Relaxed structures: R-3m SmSI(0001) on I-42d CuGaSe2(110)

7 cells of SmSI(0001) on 3 of CuGaSe2(110), with [10-10] along [1-10]; the film is strained by +3.8% and +0.2% in the plane and −1.4% along its normal. The learned potential PET-MAD placed the film on the substrate, for up to three pairs of terminations. DFT then relaxed up to 6 Å on each side of the interface, with the rest of the substrate held and the rest of the film rigid, and the same atoms of each slab alone.

The interface (36 Cu, 36 Ga, 28 I, 28 S, 72 Se and 28 Sm atoms), relaxed in r2SCAN+rVV10:
228
Lattice="4.6083 6.4309 0 -15.7654 6.4309 0 0 0 57.6" pbc="T T F"
Se -3.401 2.473 7.14
Se -12.375 8.904 7.14
Se -5.584 8.904 7.14
Se -7.937 5.7 7.482
Se -1.146 5.7 7.482
Se -10.12 12.131 7.482
Cu -8.285 3.41 8.085
Cu -1.493 3.41 8.085
Ga -12.689 6.819 8.06
Ga -5.898 6.819 8.06
Ga 0.893 6.818 8.06
Cu -10.468 9.84 8.085
Cu -4.291 3.028 9.282
Cu -13.265 9.459 9.282
Cu -6.474 9.459 9.282
Se 0.098 2.422 9.494
Se -11.276 5.522 9.49
Se -4.485 5.522 9.49
Se 2.306 5.522 9.49
Ga -9.042 6.434 9.479
Ga -2.25 6.434 9.479
Ga 4.541 6.434 9.479
Se -8.877 8.853 9.494
Se -2.086 8.853 9.494
Se -3.354 2.401 11.426
Ga -7.858 3.226 11.45
Ga -1.067 3.226 11.45
Cu -12.377 6.423 11.435
Cu -5.586 6.423 11.435
Cu 1.205 6.423 11.435
Se -12.328 8.832 11.426
Se -5.537 8.832 11.426
Ga -10.041 9.657 11.45
Se -7.863 5.647 11.47
Se -1.071 5.647 11.47
Se -10.045 12.078 11.47
Cu 0 0 13.428
Se 0.021 2.399 13.444
Ga -4.487 3.215 13.428
Ga 2.304 3.215 13.428
Se -11.239 5.639 13.413
Se -4.448 5.639 13.413
Se 2.343 5.639 13.413
Cu -8.974 6.431 13.428
Cu -2.183 6.431 13.428
Se -8.953 8.83 13.444
Se -2.161 8.83 13.444
Ga -6.67 9.646 13.428
Se -3.356 2.424 15.422
Cu -7.883 3.215 15.406
Cu -1.091 3.215 15.406
Se -7.861 5.615 15.391
Se -1.07 5.615 15.391
Ga -12.37 6.431 15.406
Ga -5.579 6.431 15.406
Ga 1.213 6.431 15.406
Se -12.331 8.855 15.422
Se -5.539 8.855 15.422
Cu -10.066 9.646 15.406
Se -10.044 12.045 15.391
Ga 0 0 17.384
Se 0.039 2.424 17.369
Cu -4.487 3.215 17.384
Cu 2.304 3.215 17.384
Se -11.257 5.615 17.4
Se -4.466 5.615 17.4
Se 2.326 5.615 17.4
Ga -8.974 6.431 17.384
Ga -2.183 6.431 17.384
Se -8.935 8.855 17.369
Se -2.144 8.855 17.369
Cu -6.67 9.646 17.384
Se -3.374 2.399 19.347
Se -12.348 8.83 19.347
Se -5.557 8.83 19.347
Ga -7.883 3.215 19.362
Ga -1.091 3.215 19.362
Se -7.843 5.639 19.377
Se -1.052 5.639 19.377
Cu -12.37 6.431 19.362
Cu -5.579 6.431 19.362
Cu 1.213 6.431 19.362
Ga -10.066 9.646 19.362
Se -10.026 12.07 19.377
Cu 0 0 21.34
Ga -4.487 3.215 21.34
Ga 2.304 3.215 21.34
Se -11.239 5.639 21.325
Se -4.448 5.639 21.325
Se 2.343 5.639 21.325
Cu -8.974 6.431 21.34
Cu -2.183 6.431 21.34
Ga -6.67 9.646 21.34
Se 0.021 2.399 21.355
Se -8.953 8.83 21.355
Se -2.161 8.83 21.355
Se -3.356 2.424 23.333
Cu -7.883 3.215 23.318
Cu -1.091 3.215 23.318
Se -7.861 5.615 23.303
Se -1.07 5.615 23.303
Ga -12.37 6.431 23.318
Ga -5.579 6.431 23.318
Ga 1.213 6.431 23.318
Se -12.331 8.855 23.333
Se -5.539 8.855 23.333
Cu -10.066 9.646 23.318
Se -10.044 12.045 23.303
Se 0.022 2.431 25.273
Cu -4.501 3.203 25.309
Cu 2.291 3.201 25.309
Se -11.239 5.612 25.319
Se -4.451 5.609 25.32
Se 2.342 5.607 25.316
Ga -15.748 6.441 25.291
Ga -8.957 6.442 25.291
Ga -2.169 6.443 25.289
Se -8.952 8.864 25.277
Se -2.164 8.865 25.277
Cu -6.68 9.634 25.316
Se -3.39 2.279 27.235
Se -12.365 8.743 27.249
Se -5.571 8.72 27.249
Se -9.958 12.069 27.249
Ga -1.15 3.199 27.272
Se -7.798 5.636 27.262
Se -1.01 5.625 27.255
Ga -10.118 9.643 27.278
Ga -3.331 9.64 27.281
Cu -5.433 6.25 27.442
Cu 1.353 6.24 27.44
Cu -12.207 6.275 27.44
Cu -0.337 0.197 28.709
Ga -4.791 3.534 28.7
Ga 2 3.617 28.68
Cu -9.356 6.629 28.709
Cu -2.59 6.588 28.695
Ga -6.966 10.012 28.695
Se -0.031 2.479 29.275
Se -9.012 8.908 29.284
Se -2.231 8.867 29.278
Se 2.317 5.731 29.545
Se -11.296 5.702 29.552
Se -4.522 5.653 29.551
I -3.419 2.398 32.496
I -7.295 5.167 32.538
I -10.703 12.5 32.523
I 0.783 4.215 32.628
I -3.006 6.997 32.611
I -11.131 7.946 32.565
I -6.853 9.69 32.57
Sm -6.12 2.695 34.517
Sm -1.885 4.526 34.524
Sm -9.955 5.445 34.514
Sm 2.337 6.358 34.514
Sm -5.738 7.275 34.522
Sm -13.813 8.198 34.522
Sm -9.584 10.041 34.516
S -0.727 2.091 35.224
S -4.56 4.853 35.218
S -12.629 5.774 35.215
S -0.326 6.708 35.224
S -8.412 7.617 35.225
S -4.182 9.455 35.226
S -12.249 10.376 35.223
S -6.15 2.642 37.29
S -1.923 4.479 37.29
S -9.996 5.398 37.29
S 2.304 6.317 37.29
S -5.769 7.235 37.29
S -13.842 8.154 37.29
S -9.615 9.991 37.29
Sm -0.751 2.051 38.007
Sm -4.597 4.808 38.007
Sm -12.67 5.726 38.007
Sm -0.369 6.645 38.007
Sm -8.443 7.564 38.007
Sm -4.216 9.401 38.007
Sm -12.289 10.32 38.007
I -3.456 2.34 39.981
I 0.772 4.177 39.981
I -7.302 5.096 39.981
I -3.075 6.933 39.981
I -11.148 7.852 39.981
I -6.921 9.689 39.981
I -10.767 12.445 39.981
I -6.113 2.688 43.295
I -1.886 4.525 43.295
I -9.959 5.444 43.295
I 2.341 6.363 43.295
I -5.732 7.281 43.295
I -13.805 8.2 43.295
I -9.578 10.038 43.295
Sm -0.747 2.058 45.267
Sm -4.593 4.814 45.267
Sm -12.666 5.733 45.267
Sm -0.366 6.651 45.267
Sm -8.439 7.57 45.267
Sm -4.212 9.407 45.267
Sm -12.285 10.326 45.267
S -3.421 2.388 45.986
S 0.806 4.225 45.986
S -7.267 5.144 45.986
S -3.04 6.981 45.986
S -11.113 7.9 45.986
S -6.886 9.737 45.986
S -10.732 12.493 45.986
S -0.784 2.008 47.999
S -4.63 4.764 47.999
S -12.703 5.683 47.999
S -0.403 6.602 47.999
S -8.476 7.52 47.999
S -4.249 9.358 47.999
S -12.322 10.276 47.999
Sm -3.458 2.339 48.675
Sm 0.769 4.176 48.675
Sm -7.304 5.095 48.675
Sm -3.077 6.932 48.675
Sm -11.15 7.851 48.675
Sm -6.923 9.688 48.675
Sm -10.769 12.444 48.675
I -6.164 2.626 50.577
I -1.937 4.463 50.577
I -10.01 5.382 50.577
I 2.29 6.301 50.577
I -5.783 7.219 50.577
I -13.856 8.138 50.577
I -9.629 9.975 50.577

The strained slab of R-3m SmSI(0001) alone (28 I, 28 S and 28 Sm atoms), relaxed in r2SCAN+rVV10:
84
Lattice="4.6083 6.4309 0 -15.7654 6.4309 0 0 0 32" pbc="T T F"
I -3.421 2.385 6.914
I 0.806 4.223 6.914
I -7.267 5.141 6.914
I -3.04 6.979 6.914
I -11.113 7.897 6.914
I -6.886 9.735 6.914
I -10.732 12.491 6.914
Sm -6.119 2.681 8.875
Sm -1.892 4.519 8.875
Sm -9.965 5.438 8.875
Sm 2.335 6.356 8.875
Sm -5.738 7.275 8.875
Sm -13.812 8.194 8.875
Sm -9.584 10.031 8.875
S -0.718 2.096 9.581
S -4.564 4.852 9.581
S -12.637 5.77 9.581
S -0.337 6.689 9.581
S -8.41 7.608 9.581
S -4.183 9.445 9.581
S -12.256 10.364 9.581
S -6.154 2.634 11.653
S -1.926 4.471 11.653
S -10 5.39 11.653
S 2.301 6.309 11.653
S -5.772 7.227 11.653
S -13.846 8.146 11.653
S -9.618 9.983 11.653
Sm -0.754 2.043 12.37
Sm -4.6 4.799 12.37
Sm -12.674 5.718 12.37
Sm -0.373 6.637 12.37
Sm -8.446 7.556 12.37
Sm -4.219 9.393 12.37
Sm -12.292 10.312 12.37
I -3.459 2.332 14.344
I 0.768 4.169 14.344
I -7.305 5.088 14.344
I -3.078 6.925 14.344
I -11.151 7.844 14.344
I -6.924 9.681 14.344
I -10.77 12.437 14.344
I -6.117 2.68 17.658
I -1.889 4.517 17.658
I -9.963 5.436 17.658
I 2.338 6.355 17.658
I -5.736 7.273 17.658
I -13.809 8.192 17.658
I -9.582 10.03 17.658
Sm -0.75 2.05 19.63
Sm -4.597 4.806 19.63
Sm -12.67 5.725 19.63
Sm -0.369 6.643 19.63
Sm -8.443 7.562 19.63
Sm -4.215 9.399 19.63
Sm -12.289 10.318 19.63
S -3.425 2.38 20.349
S 0.802 4.217 20.349
S -7.271 5.136 20.349
S -3.044 6.973 20.349
S -11.117 7.892 20.349
S -6.89 9.729 20.349
S -10.736 12.485 20.349
S -0.787 2 22.362
S -4.633 4.756 22.362
S -12.707 5.675 22.362
S -0.406 6.594 22.362
S -8.48 7.512 22.362
S -4.252 9.35 22.362
S -12.326 10.268 22.362
Sm -3.461 2.331 23.038
Sm 0.766 4.168 23.038
Sm -7.307 5.087 23.038
Sm -3.08 6.924 23.038
Sm -11.153 7.843 23.038
Sm -6.926 9.68 23.038
Sm -10.772 12.436 23.038
I -6.168 2.618 24.94
I -1.94 4.455 24.94
I -10.014 5.374 24.94
I 2.287 6.293 24.94
I -5.786 7.211 24.94
I -13.86 8.13 24.94
I -9.632 9.967 24.94
